Relaxed structures: ZrS2 on MoS2

In the stack, the two sheets are strained by up to about 3% to share a cell.

The stack (Mo4S14Zr3), relaxed in r2SCAN+rVV10:
21
Lattice="6.3597 0 0 -3.1798 5.5076 0 0 0 23.3013" pbc="T T F"
S 0 1.836 7.003
S 3.18 1.836 7.003
S -1.59 4.59 7.002
S 1.59 4.59 7.003
Mo 0 0 8.555
Mo 3.181 0.001 8.555
Mo -1.59 2.754 8.555
Mo 1.59 2.753 8.556
S -0.002 1.836 10.111
S 3.181 1.836 10.112
S -1.588 4.593 10.105
S 1.591 4.586 10.109
S 4.549 0.172 13.416
S 1.37 2.007 13.414
S -1.811 3.839 13.419
Zr 0.31 0.17 14.859
Zr 3.491 2.006 14.86
Zr 0.31 3.841 14.86
S 2.429 0.17 16.303
S -0.75 2.005 16.304
S 2.428 3.841 16.303
